Relaxed structures from a DFT study of these cases:
- a Ge dangling bond (backed by two Ge and one O) with added F near the interface of Al2O3 on Ge(001)
- a Ge dangling bond (backed by two Ge and one O) near the interface of Al2O3 on Ge(001)

They can include metastable forms and reference structures, such as a clean host or a free molecule. Learned potentials proposed many of the starting structures, and made any amorphous part.

A periodic cell (Al52FGe96H4O90, net moment 1 μB), relaxed in r2SCAN:
243
Lattice="11.3521 0 0 0 11.3521 0 0.9681 0.4424 29.8057" pbc="T T T"
O 8.517 8.778 0.067
Ge 4.998 10.633 0.357
Ge 2.065 1.997 0.493
Ge 4.398 4.26 0.462
Ge 7.475 1.456 0.659
Ge 10.58 4.923 0.691
Ge 1.067 6.577 0.789
Ge 7.452 7.479 0.817
Ge 9.871 9.741 0.863
Ge 3.348 0.364 1.855
Ge 5.972 2.965 1.897
Ge 0.279 3.068 1.859
Ge 3.069 5.773 1.925
Ge 5.776 8.832 1.891
Ge 8.84 5.885 2.076
Ge 0.232 8.506 2.058
Ge 8.755 0.097 2.167
Ge 1.752 10.17 3.183
Ge 10.271 1.605 3.342
Ge 7.332 4.447 3.346
Ge 4.458 7.293 3.296
Ge 1.735 4.348 3.418
Ge 4.625 1.631 3.478
Ge 7.263 10.032 3.463
Ge 10.175 7.262 3.599
Ge 0.346 0.183 4.721
Ge 8.788 3.007 4.748
Ge 3.063 8.715 4.715
Ge 5.921 5.891 4.753
Ge 5.963 0.157 4.886
Ge 3.152 3.009 4.854
Ge 0.31 5.784 4.853
Ge 8.689 8.674 4.88
Ge 10.136 10.176 6.111
Ge 1.717 1.594 6.223
Ge 7.396 1.608 6.238
Ge 10.206 4.393 6.228
Ge 4.536 4.482 6.235
Ge 1.693 7.305 6.214
Ge 4.502 10.058 6.215
Ge 7.331 7.231 6.287
Ge 11.461 8.686 7.489
Ge 3.166 0.197 7.618
Ge 8.808 0.195 7.65
Ge 5.956 3.025 7.633
Ge 0.271 2.991 7.654
Ge 8.809 5.812 7.663
Ge 3.101 5.87 7.662
Ge 5.933 8.684 7.682
Ge 1.348 10.389 8.713
Ge 4.571 1.587 9.096
Ge 10.213 1.595 9.097
Ge 7.439 4.348 9.072
Ge 1.709 4.412 9.079
Ge 4.652 7.139 9.088
Ge 10.215 7.26 9.094
Ge 7.4 10.096 9.073
F 2.17 8.918 9.605
Ge 6.029 0.18 10.512
Ge 11.615 0.2 10.53
Ge 3.086 2.943 10.494
Ge 8.811 2.969 10.54
Ge 6.061 5.748 10.485
Ge 11.664 5.827 10.522
Ge 8.768 8.642 10.508
Ge 3.455 8.279 10.859
Ge 4.573 4.357 11.832
Ge 10.265 4.361 11.947
Ge 4.563 10.135 11.914
Ge 10.226 10.076 11.88
Ge 1.705 1.539 12.008
Ge 7.454 1.549 12.022
Ge 7.367 7.207 11.962
Ge 1.707 7.144 12.11
Ge 5.945 3.013 13.323
Ge 8.829 5.765 13.328
Ge 5.882 8.641 13.326
Ge 3.198 5.667 13.356
Ge 11.64 8.753 13.371
Ge 3.114 11.419 13.41
Ge 8.96 11.486 13.428
Ge 11.536 2.845 13.457
Ge 7.366 10.064 14.624
Ge 4.656 1.461 14.732
Ge 1.783 4.236 14.701
Ge 10.202 7.278 14.688
Ge 7.469 4.3 14.787
Ge 4.48 7.185 14.784
Ge 1.645 10.133 14.949
Ge 10.119 1.62 15.171
Ge 11.748 5.839 15.853
Ge 6.44 0.453 16.001
Ge 6.275 6.034 15.996
Ge 8.571 8.546 16.04
Ge 3.109 2.732 16.133
Ge 2.762 8.32 16.174
Ge 7.919 2.441 16.393
Ge 0.558 0.416 16.592
O 7.484 7.208 16.686
O 1.468 7.024 16.847
H 11.001 5.165 17.017
O 1.78 1.856 17.131
O 6.376 3.12 17.382
O 9.107 9.478 17.388
H 5.891 11.455 17.37
O 3.569 9.096 17.482
O 3.583 3.52 17.659
O 5.775 5.831 17.722
O 8.702 2.3 18.074
O 11.7 10.965 18.102
O 6.474 9.13 18.192
Al 5.245 4.207 18.402
Al 1.84 3.122 18.588
Al 0.985 6.733 18.607
Al 6.597 7.327 18.552
Al 4.782 9.157 18.691
O 1.682 5.064 18.823
Al 7.047 2.398 18.993
O 11.409 3.036 18.991
Al 8.347 9.352 18.995
O 5.769 1.269 19.227
O 1.27 8.299 19.216
O 10.744 6.183 19.342
O 8.135 7.557 19.398
Al 11.696 9.753 19.403
Al 9.863 2.201 19.546
O 5.059 7.66 19.581
O 6.608 3.945 19.732
O 4.364 4.761 19.832
O 10.057 9.144 19.845
O 4.454 10.381 19.924
Al 11.2 4.557 20.046
O 7.701 10.642 20.046
O 2.493 2.992 20.236
Al 6.018 11.28 20.22
Al 2.709 4.907 20.346
Al 9.781 7.415 20.334
O 8.098 1.874 20.363
O 10.255 0.679 20.559
O 9.767 3.719 20.692
O 1.355 10.684 20.704
Al 5.625 4.415 21.14
O 2.958 6.557 21.092
Al 3.095 10.466 21.089
O 1.058 4.953 21.297
Al 4.525 7.484 21.273
Al 8.536 11.651 21.357
Al 8.406 3.105 21.62
Al 11.614 0.432 21.656
O 5.654 6.113 21.704
O 11.168 7.37 21.722
O 8.775 6.961 21.822
Al 2.724 2.374 21.881
Al 1.397 6.606 21.93
O 3.451 0.641 22.02
O 3.51 8.98 22.002
O 6.267 11.514 21.994
O 4.572 3.286 22.066
O 6.244 8.504 22.109
O 0.964 1.886 22.326
O 7.263 4.203 22.344
Al 7.072 6.97 22.284
O 8.815 1.656 22.586
O 8.498 10.326 22.681
Al 4.91 0.596 23.066
Al 10.038 7.099 23.058
Al 6.759 9.858 23.113
O 11.264 10.883 23.159
O 2.577 3.243 23.498
O 1.721 6.708 23.592
Al 4.298 3.455 23.814
Al 3.848 9.063 23.757
O 5.11 10.37 23.87
O 7.394 6.435 23.955
Al 9.753 10.245 23.979
Al 0.895 2.69 24.051
Al 7.114 4.579 24.103
O 10.383 5.782 24.231
O 10.003 8.451 24.18
O 4.834 1.825 24.316
Al 8.865 1.828 24.297
O 10.292 2.891 24.434
O 4.443 7.593 24.37
O 5.307 4.768 24.524
O 7.374 2.759 24.584
O 2.584 10.018 24.632
Al 1.043 10.912 24.558
Al 12.131 5.922 24.724
O 7.144 9.116 24.837
O 9.024 11.562 25.007
O 1.316 1.231 25.055
O 0.876 4.237 25.178
Al 9.935 4.401 25.393
Al 4.912 6.342 25.426
Al 7.655 7.465 25.372
O 11.217 10.066 25.588
O 8.158 4.715 25.678
Al 10.727 8.257 25.943
Al 5.177 1.472 26.059
O 12.022 6.978 26.141
O 6.58 11.733 26.188
Al 7.304 3.245 26.34
Al 6.426 9.974 26.27
O 9.055 7.64 26.413
Al 3.246 10.148 26.356
O 3.726 0.577 26.454
O 6.346 6.887 26.464
O 2.77 3.096 26.643
O 3.776 5.884 26.703
Al 8.394 11.679 26.749
Al 2.129 1.441 26.759
O 5.653 2.986 26.824
O 8.512 2.15 26.926
O 2.763 8.509 26.948
Al 0.919 3.84 26.954
O 10.457 4.059 27.048
O 4.882 9.6 26.951
O 1.699 10.971 27.225
Al 2.153 6.835 27.257
O 7.917 9.961 27.329
Al 11.27 10.575 27.438
O 11.944 2.17 27.491
Al 3.478 4.351 27.59
O 9.988 11.746 27.587
O 10.724 8.907 27.662
Al 10.148 2.281 27.766
O 1.787 5.089 27.857
Al 8.992 8.671 27.946
Al 6.408 6.833 28.269
Al 3.893 8.62 28.418
H 5.507 10.632 28.799
O 6.26 5.197 28.862
O 8.013 7.461 28.893
O 2.628 1.371 28.971
O 2.561 7.334 28.956
Al 2.146 11.05 28.993
H 10.96 5.112 29.122
O 5.262 7.8 29.062
O 3.97 3.797 29.334
O 11.78 10.812 29.303
O 9.626 2.628 29.43
O 3.308 9.924 29.446
O 7.327 0.783 29.618

A periodic cell (Al52FGe96H4O90, charge -1), relaxed in r2SCAN:
243
Lattice="11.3521 0 0 0 11.3521 0 0.9681 0.4424 29.8057" pbc="T T T"
O 8.518 8.745 0.069
Ge 5.02 10.574 0.415
Ge 2.055 1.957 0.517
Ge 4.394 4.232 0.476
Ge 7.47 1.422 0.677
Ge 10.593 4.886 0.733
Ge 1.075 6.546 0.809
Ge 7.458 7.444 0.831
Ge 9.873 9.708 0.872
Ge 3.355 0.321 1.885
Ge 5.972 2.936 1.908
Ge 0.294 3.039 1.916
Ge 3.077 5.745 1.949
Ge 5.831 8.805 1.974
Ge 8.849 5.857 2.105
Ge 0.237 8.475 2.069
Ge 8.768 0.069 2.178
Ge 1.748 10.13 3.212
Ge 4.468 7.257 3.327
Ge 10.274 1.559 3.381
Ge 7.336 4.408 3.364
Ge 4.633 1.603 3.495
Ge 1.761 4.314 3.459
Ge 7.339 10.005 3.537
Ge 10.192 7.236 3.623
Ge 3.084 8.691 4.748
Ge 0.361 0.151 4.769
Ge 8.795 2.976 4.787
Ge 5.943 5.86 4.774
Ge 5.978 0.132 4.899
Ge 3.151 2.947 4.901
Ge 0.319 5.753 4.875
Ge 8.767 8.643 4.973
Ge 4.558 4.433 6.239
Ge 1.704 7.255 6.243
Ge 4.513 10.057 6.225
Ge 10.253 10.112 6.237
Ge 1.734 1.518 6.291
Ge 7.41 1.564 6.28
Ge 10.215 4.365 6.258
Ge 7.332 7.209 6.311
Ge 8.855 0.16 7.69
Ge 0.281 2.957 7.665
Ge 5.974 3.013 7.668
Ge 3.133 5.827 7.664
Ge 8.803 5.79 7.667
Ge 0.265 8.655 7.668
Ge 5.921 8.672 7.696
Ge 3.151 11.451 7.705
Ge 4.556 1.582 9.093
Ge 10.239 1.577 9.124
Ge 1.694 4.403 9.083
Ge 7.418 4.379 9.098
Ge 4.535 7.222 9.095
Ge 10.209 7.216 9.105
Ge 1.682 10.06 9.08
F 4.582 10.098 9.119
Ge 7.415 10.075 9.086
Ge 3.092 2.957 10.505
Ge 8.799 2.961 10.542
Ge 5.985 5.813 10.458
Ge 11.649 5.818 10.541
Ge 3.117 8.665 10.483
Ge 8.8 8.65 10.525
Ge 5.982 11.494 10.514
Ge 11.659 11.49 10.495
Ge 4.56 4.398 11.83
Ge 10.248 4.349 11.94
Ge 7.341 7.221 11.943
Ge 4.503 10.083 11.905
Ge 10.229 10.115 11.896
Ge 1.689 1.519 11.994
Ge 7.421 1.548 11.999
Ge 1.706 7.285 11.956
Ge 5.941 3.04 13.303
Ge 3.163 5.784 13.251
Ge 8.819 5.782 13.312
Ge 5.867 8.67 13.318
Ge 11.552 2.865 13.446
Ge 11.624 8.758 13.353
Ge 3.135 11.437 13.412
Ge 8.943 11.523 13.411
Ge 1.801 4.311 14.635
Ge 7.36 10.093 14.607
Ge 4.653 1.502 14.728
Ge 10.185 7.303 14.68
Ge 7.449 4.327 14.773
Ge 4.469 7.201 14.756
Ge 1.631 10.154 14.924
Ge 10.129 1.621 15.142
Ge 11.76 5.879 15.823
Ge 6.453 0.5 15.979
Ge 6.255 6.056 15.987
Ge 8.56 8.577 16.029
Ge 3.109 2.796 16.099
Ge 2.777 8.363 16.151
Ge 7.948 2.473 16.36
Ge 0.564 0.434 16.568
O 7.453 7.246 16.683
O 1.488 7.059 16.827
H 11.041 5.19 16.999
O 1.774 1.904 17.093
O 6.374 3.139 17.383
O 9.109 9.489 17.39
H 5.952 11.519 17.371
O 3.576 9.123 17.477
O 3.577 3.552 17.65
O 5.773 5.847 17.723
O 8.706 2.325 18.058
O 11.703 11.004 18.097
O 6.479 9.159 18.205
Al 5.247 4.221 18.392
Al 6.602 7.346 18.533
Al 1.845 3.137 18.565
Al 0.986 6.756 18.581
Al 4.784 9.176 18.688
O 1.679 5.085 18.816
Al 7.048 2.413 18.973
O 11.413 3.052 18.981
Al 8.343 9.368 18.988
O 5.768 1.29 19.241
O 1.263 8.319 19.201
O 10.746 6.204 19.332
O 8.135 7.572 19.394
Al 11.692 9.776 19.383
Al 9.867 2.215 19.528
O 5.059 7.675 19.575
O 6.616 3.955 19.737
O 4.365 4.767 19.83
O 10.058 9.162 19.845
O 4.455 10.393 19.929
Al 11.203 4.574 20.028
O 7.703 10.654 20.05
O 2.491 3.002 20.224
Al 6.02 11.294 20.22
O 8.107 1.882 20.344
Al 2.707 4.919 20.331
Al 9.781 7.431 20.325
O 10.262 0.692 20.555
O 9.768 3.735 20.679
O 1.356 10.693 20.699
Al 5.622 4.42 21.135
O 2.956 6.567 21.086
Al 3.094 10.471 21.087
O 1.058 4.958 21.288
Al 4.525 7.49 21.262
Al 8.546 11.662 21.347
Al 8.402 3.118 21.598
Al 11.617 0.437 21.653
O 5.649 6.119 21.702
O 11.166 7.375 21.722
O 8.774 6.965 21.816
Al 2.723 2.385 21.871
Al 1.395 6.608 21.925
O 3.445 0.647 22.02
O 3.51 8.985 22.003
O 6.261 11.516 21.998
O 4.57 3.289 22.065
O 6.245 8.508 22.11
O 0.964 1.891 22.325
O 7.263 4.209 22.343
Al 7.071 6.972 22.281
O 8.809 1.67 22.574
O 8.5 10.334 22.677
Al 4.903 0.595 23.066
Al 10.035 7.096 23.054
Al 6.759 9.865 23.11
O 11.266 10.886 23.157
O 2.575 3.246 23.497
O 1.717 6.699 23.589
Al 4.297 3.453 23.813
Al 3.848 9.06 23.759
O 5.106 10.37 23.869
O 7.394 6.434 23.952
Al 9.755 10.244 23.976
Al 0.896 2.686 24.051
Al 7.111 4.578 24.101
O 10.38 5.776 24.228
O 9.997 8.448 24.178
O 4.826 1.822 24.318
Al 8.859 1.828 24.286
O 10.29 2.886 24.432
O 4.436 7.59 24.38
O 5.304 4.766 24.525
O 7.368 2.755 24.579
O 2.581 10.01 24.636
Al 1.041 10.908 24.562
Al 12.127 5.916 24.723
O 7.138 9.113 24.836
O 9.019 11.562 25
O 1.316 1.228 25.057
O 0.872 4.231 25.181
Al 9.931 4.394 25.393
Al 4.901 6.335 25.436
Al 7.645 7.461 25.373
O 11.209 10.061 25.584
O 8.154 4.708 25.676
Al 10.716 8.249 25.942
Al 5.17 1.462 26.061
O 12.013 6.97 26.14
O 6.574 11.723 26.186
Al 7.299 3.236 26.336
Al 6.42 9.965 26.274
O 9.045 7.629 26.413
Al 3.239 10.136 26.363
O 3.719 0.568 26.459
O 6.34 6.875 26.466
O 2.762 3.087 26.657
O 3.766 5.869 26.711
Al 8.389 11.67 26.743
Al 2.122 1.432 26.771
O 5.651 2.974 26.822
O 8.505 2.14 26.922
O 4.874 9.586 26.946
Al 0.909 3.83 26.959
O 10.448 4.049 27.048
O 2.751 8.496 26.955
O 1.689 10.961 27.224
Al 2.14 6.824 27.268
O 7.915 9.95 27.326
Al 11.262 10.564 27.442
O 11.932 2.16 27.49
Al 3.464 4.34 27.613
O 9.981 11.735 27.581
O 10.714 8.896 27.657
Al 10.136 2.269 27.772
O 1.773 5.08 27.862
Al 8.983 8.656 27.957
Al 6.398 6.813 28.275
Al 3.88 8.602 28.427
O 6.233 5.176 28.86
O 8.002 7.443 28.899
H 5.546 10.529 28.868
O 2.607 1.353 28.978
O 2.55 7.316 28.967
Al 2.133 11.031 28.996
O 5.251 7.783 29.058
H 10.979 5.063 29.164
O 11.768 10.787 29.302
O 9.609 2.598 29.433
O 3.952 3.767 29.357
O 3.299 9.912 29.442
O 7.319 0.745 29.643

A periodic cell (Al52FGe96H4O90, charge -1), relaxed in r2SCAN:
243
Lattice="11.3521 0 0 0 11.3521 0 0.9681 0.4424 29.8057" pbc="T T T"
O 8.517 8.746 0.065
Ge 5.015 10.573 0.408
Ge 2.054 1.956 0.511
Ge 4.394 4.232 0.477
Ge 7.471 1.423 0.678
Ge 10.592 4.888 0.724
Ge 1.074 6.545 0.806
Ge 7.456 7.444 0.825
Ge 9.872 9.708 0.871
Ge 3.351 0.319 1.879
Ge 5.973 2.936 1.912
Ge 0.291 3.038 1.904
Ge 3.074 5.742 1.951
Ge 5.825 8.802 1.964
Ge 8.847 5.857 2.093
Ge 0.235 8.473 2.068
Ge 8.768 0.069 2.182
Ge 1.749 10.129 3.21
Ge 4.466 7.258 3.324
Ge 10.279 1.564 3.378
Ge 7.34 4.413 3.361
Ge 4.63 1.593 3.491
Ge 1.756 4.304 3.455
Ge 7.325 10.004 3.531
Ge 10.181 7.234 3.618
Ge 3.074 8.683 4.749
Ge 0.352 0.14 4.763
Ge 8.8 2.982 4.784
Ge 5.931 5.851 4.768
Ge 5.974 0.13 4.908
Ge 3.167 2.951 4.896
Ge 0.316 5.752 4.86
Ge 8.768 8.661 4.965
Ge 1.695 7.249 6.226
Ge 4.508 10.051 6.244
Ge 10.255 10.111 6.248
Ge 1.731 1.522 6.266
Ge 7.412 1.567 6.273
Ge 4.554 4.438 6.253
Ge 10.218 4.368 6.258
Ge 7.338 7.205 6.285
Ge 3.134 0.118 7.69
Ge 8.836 0.158 7.682
Ge 0.277 2.935 7.665
Ge 5.97 2.996 7.659
Ge 3.118 5.838 7.673
Ge 8.783 5.786 7.669
Ge 0.274 8.645 7.675
Ge 5.94 8.655 7.677
Ge 4.567 1.548 9.095
Ge 10.223 1.566 9.122
Ge 1.703 4.358 9.077
Ge 7.403 4.367 9.097
F 1.647 7.186 9.146
Ge 4.548 7.243 9.092
Ge 10.165 7.228 9.098
Ge 1.695 10.079 9.078
Ge 7.377 10.085 9.084
Ge 6.002 0.163 10.542
Ge 3.086 2.916 10.504
Ge 8.809 2.974 10.542
Ge 5.994 5.829 10.454
Ge 11.684 5.854 10.485
Ge 3.07 8.625 10.475
Ge 8.758 8.646 10.523
Ge 11.67 11.506 10.492
Ge 4.548 4.4 11.804
Ge 10.274 4.37 11.923
Ge 4.493 10.072 11.85
Ge 10.229 10.107 11.871
Ge 1.679 1.519 12.014
Ge 7.434 1.566 12.002
Ge 7.34 7.212 11.962
Ge 1.694 7.278 12.002
Ge 5.928 3.049 13.291
Ge 3.169 5.777 13.262
Ge 8.827 5.77 13.312
Ge 5.859 8.68 13.295
Ge 11.534 2.871 13.45
Ge 11.617 8.771 13.365
Ge 3.146 11.431 13.387
Ge 8.945 11.508 13.401
Ge 1.794 4.306 14.636
Ge 7.352 10.088 14.599
Ge 4.65 1.499 14.716
Ge 4.475 7.209 14.749
Ge 10.181 7.302 14.68
Ge 7.446 4.323 14.768
Ge 1.644 10.161 14.917
Ge 10.126 1.613 15.141
Ge 11.76 5.881 15.822
Ge 6.45 0.5 15.968
Ge 6.257 6.058 15.982
Ge 8.556 8.574 16.024
Ge 3.105 2.791 16.095
Ge 2.777 8.362 16.145
Ge 7.948 2.467 16.354
Ge 0.57 0.432 16.563
O 7.459 7.24 16.684
O 1.488 7.061 16.825
H 11.039 5.193 16.998
O 1.772 1.902 17.092
O 6.374 3.136 17.377
O 9.103 9.493 17.382
H 5.94 11.514 17.357
O 3.574 9.12 17.473
O 3.578 3.548 17.644
O 5.768 5.847 17.716
O 8.706 2.322 18.053
O 11.709 10.994 18.088
O 6.476 9.156 18.199
Al 5.247 4.219 18.385
Al 6.601 7.344 18.529
Al 1.845 3.136 18.561
Al 0.987 6.754 18.578
Al 4.782 9.173 18.683
O 1.68 5.083 18.811
Al 7.048 2.411 18.967
O 11.413 3.05 18.977
Al 8.343 9.367 18.982
O 5.769 1.286 19.233
O 1.266 8.315 19.204
O 10.747 6.203 19.328
O 8.134 7.571 19.39
Al 11.695 9.772 19.379
Al 9.866 2.214 19.523
O 5.058 7.674 19.571
O 6.616 3.954 19.731
O 4.365 4.765 19.824
O 10.059 9.16 19.837
O 4.454 10.391 19.924
Al 11.202 4.573 20.023
O 7.703 10.652 20.044
O 2.49 3.001 20.221
Al 6.02 11.291 20.215
O 8.107 1.881 20.34
Al 2.707 4.917 20.328
Al 9.781 7.43 20.32
O 10.262 0.691 20.55
O 9.767 3.734 20.674
O 1.356 10.692 20.695
Al 5.622 4.418 21.128
O 2.957 6.564 21.083
Al 3.094 10.469 21.083
O 1.057 4.958 21.283
Al 4.525 7.488 21.258
Al 8.546 11.661 21.342
Al 11.617 0.436 21.648
Al 8.402 3.116 21.594
O 5.65 6.117 21.698
O 11.167 7.375 21.718
O 8.774 6.964 21.811
Al 2.723 2.383 21.867
Al 1.395 6.608 21.92
O 3.446 0.646 22.015
O 3.51 8.983 21.999
O 6.262 11.515 21.993
O 4.571 3.288 22.06
O 6.245 8.506 22.106
O 0.964 1.889 22.321
O 7.263 4.207 22.339
Al 7.071 6.97 22.276
O 8.81 1.668 22.569
O 8.5 10.333 22.672
Al 10.035 7.095 23.049
Al 4.904 0.594 23.061
Al 6.76 9.863 23.105
O 11.266 10.885 23.153
O 2.576 3.244 23.493
O 1.717 6.699 23.584
Al 4.297 3.452 23.808
Al 3.849 9.059 23.755
O 7.394 6.433 23.948
O 5.107 10.369 23.865
Al 0.897 2.685 24.047
Al 9.755 10.242 23.971
Al 7.111 4.577 24.096
O 10.38 5.776 24.224
O 9.998 8.447 24.173
O 4.827 1.821 24.314
Al 8.86 1.827 24.281
O 10.291 2.885 24.427
O 4.436 7.588 24.377
O 5.305 4.765 24.521
O 7.369 2.753 24.574
O 2.581 10.009 24.633
Al 1.042 10.907 24.558
Al 12.128 5.915 24.718
O 7.139 9.111 24.832
O 9.02 11.56 24.995
O 1.316 1.227 25.053
O 0.872 4.23 25.177
Al 9.932 4.393 25.388
Al 4.901 6.334 25.432
Al 7.645 7.459 25.369
O 11.21 10.06 25.58
O 8.154 4.706 25.671
Al 10.717 8.248 25.937
Al 5.171 1.461 26.056
O 12.014 6.97 26.136
O 6.575 11.722 26.181
Al 7.3 3.234 26.331
Al 6.42 9.963 26.27
O 9.046 7.629 26.408
Al 3.24 10.135 26.36
O 3.72 0.567 26.454
O 6.341 6.873 26.462
O 2.763 3.086 26.654
O 3.767 5.869 26.708
Al 8.39 11.669 26.737
Al 2.123 1.431 26.768
O 5.652 2.972 26.818
O 8.506 2.139 26.918
O 4.875 9.585 26.942
Al 0.909 3.829 26.955
O 10.448 4.048 27.044
O 2.752 8.496 26.953
O 1.69 10.959 27.221
Al 2.141 6.823 27.265
O 7.915 9.949 27.321
Al 11.262 10.562 27.438
O 11.932 2.158 27.488
Al 3.463 4.34 27.61
O 9.981 11.733 27.577
O 10.715 8.895 27.653
Al 10.137 2.268 27.768
O 1.773 5.079 27.858
Al 8.984 8.656 27.952
Al 6.398 6.811 28.272
Al 3.88 8.6 28.425
O 6.235 5.175 28.861
O 8.002 7.443 28.893
H 5.544 10.536 28.857
O 2.61 1.351 28.972
O 2.552 7.314 28.964
Al 2.133 11.03 28.994
O 5.252 7.783 29.055
H 10.978 5.065 29.155
O 11.768 10.787 29.3
O 9.608 2.596 29.429
O 3.953 3.766 29.354
O 3.299 9.91 29.44
O 7.319 0.745 29.647
